Relaxed crystal structures

LaIr2Si2 (I4/mmm), relaxed in PBE:
{"group": "I4/mmm", "cell": {"a": 4.139, "c": 10.383}, "sites": [["La", "2a", 0, 0, 0], ["Ir", "4d", 0, 0.5, 0.25], ["Si", "4e", 0, 0, 0.3724]]}

LaRu2Si2 (I4/mmm), relaxed in PBE:
{"group": "I4/mmm", "cell": {"a": 4.239, "c": 9.996}, "sites": [["La", "2a", 0, 0, 0], ["Ru", "4d", 0, 0.5, 0.25], ["Si", "4e", 0, 0, 0.361]]}

LaOs2Si2 (I4/mmm), relaxed in PBE:
{"group": "I4/mmm", "cell": {"a": 4.235, "c": 10.062}, "sites": [["La", "2a", 0, 0, 0], ["Os", "4d", 0, 0.5, 0.25], ["Si", "4e", 0, 0, 0.3644]]}

LaIrSi3 (I4mm), relaxed in PBE:
{"group": "I4mm", "cell": {"a": 4.301, "c": 9.891}, "sites": [["La", "2a", 0, 0, 0], ["Ir", "2a", 0, 0, 0.6553], ["Si", "2a", 0, 0, 0.4133], ["Si", "4b", 0, 0.5, 0.2634]]}

LaIr2Si2 (P4/nmm), relaxed in PBE:
{"group": "P4/nmm", "origin": 2, "cell": {"a": 4.216, "c": 10.017}, "sites": [["La", "2c", 0.25, 0.25, 0.7436], ["Ir", "2a", 0.75, 0.25, 0], ["Si", "2c", 0.25, 0.25, 0.1277], ["Ir", "2c", 0.25, 0.25, 0.374], ["Si", "2b", 0.75, 0.25, 0.5]]}

LaIr2BeSi (P4/nmm), relaxed in PBE:
{"group": "P4/nmm", "origin": 2, "cell": {"a": 4.126, "c": 9.932}, "sites": [["La", "2c", 0.25, 0.25, 0.7379], ["Ir", "2a", 0.75, 0.25, 0], ["Si", "2c", 0.25, 0.25, 0.1304], ["Ir", "2c", 0.25, 0.25, 0.3828], ["Be", "2b", 0.75, 0.25, 0.5]]}

LaIrPtBeSi (P4/nmm), relaxed in PBE:
{"group": "P4/nmm", "origin": 2, "cell": {"a": 4.15, "c": 9.997}, "sites": [["La", "2c", 0.25, 0.25, 0.7419], ["Ir", "2a", 0.75, 0.25, 0], ["Si", "2c", 0.25, 0.25, 0.1284], ["Pt", "2c", 0.25, 0.25, 0.3859], ["Be", "2b", 0.75, 0.25, 0.5]]}

LaCoIrSi2 (I-4m2), relaxed in PBE:
{"group": "I-4m2", "cell": {"a": 4.051, "c": 10.386}, "sites": [["La", "2a", 0, 0, 0], ["Ir", "2c", 0, 0.5, 0.25], ["Co", "2d", 0, 0.5, 0.75], ["Si", "4e", 0, 0, 0.3688]]}

LaOsIrSi2 (I-4m2), relaxed in PBE:
{"group": "I-4m2", "cell": {"a": 4.2, "c": 10.16}, "sites": [["La", "2a", 0, 0, 0], ["Ir", "2c", 0, 0.5, 0.25], ["Os", "2d", 0, 0.5, 0.75], ["Si", "4e", 0, 0, 0.368]]}

La2Ir3PtSi4 (P-4m2), relaxed in PBE:
{"group": "P-4m2", "cell": {"a": 4.139, "c": 10.404}, "sites": [["La", "2g", 0, 0.5, 0.2528], ["Pt", "1a", 0, 0, 0], ["Ir", "1b", 0.5, 0.5, 0], ["Ir", "1c", 0.5, 0.5, 0.5], ["Ir", "1d", 0, 0, 0.5], ["Si", "2g", 0, 0.5, 0.6227], ["Si", "2g", 0, 0.5, 0.87]]}

La2OsIr3Si4 (C222), relaxed in PBE:
{"group": "C222", "cell": {"a": 5.903, "b": 10.245, "c": 5.902}, "sites": [["La", "4k", 0.25, 0.25, 0.2512], ["Os", "2a", 0, 0, 0], ["Ir", "2b", 0, 0.5, 0], ["Ir", "2c", 0.5, 0, 0.5], ["Ir", "2d", 0, 0, 0.5], ["Si", "8l", 0.2522, 0.6203, 0.2472]]}

LaIr2AlSi (I4mm), relaxed in PBE:
{"group": "I4mm", "cell": {"a": 4.222, "c": 10.366}, "sites": [["La", "2a", 0, 0, 0], ["Ir", "4b", 0, 0.5, 0.2586], ["Si", "2a", 0, 0, 0.3704], ["Al", "2a", 0, 0, 0.6309]]}
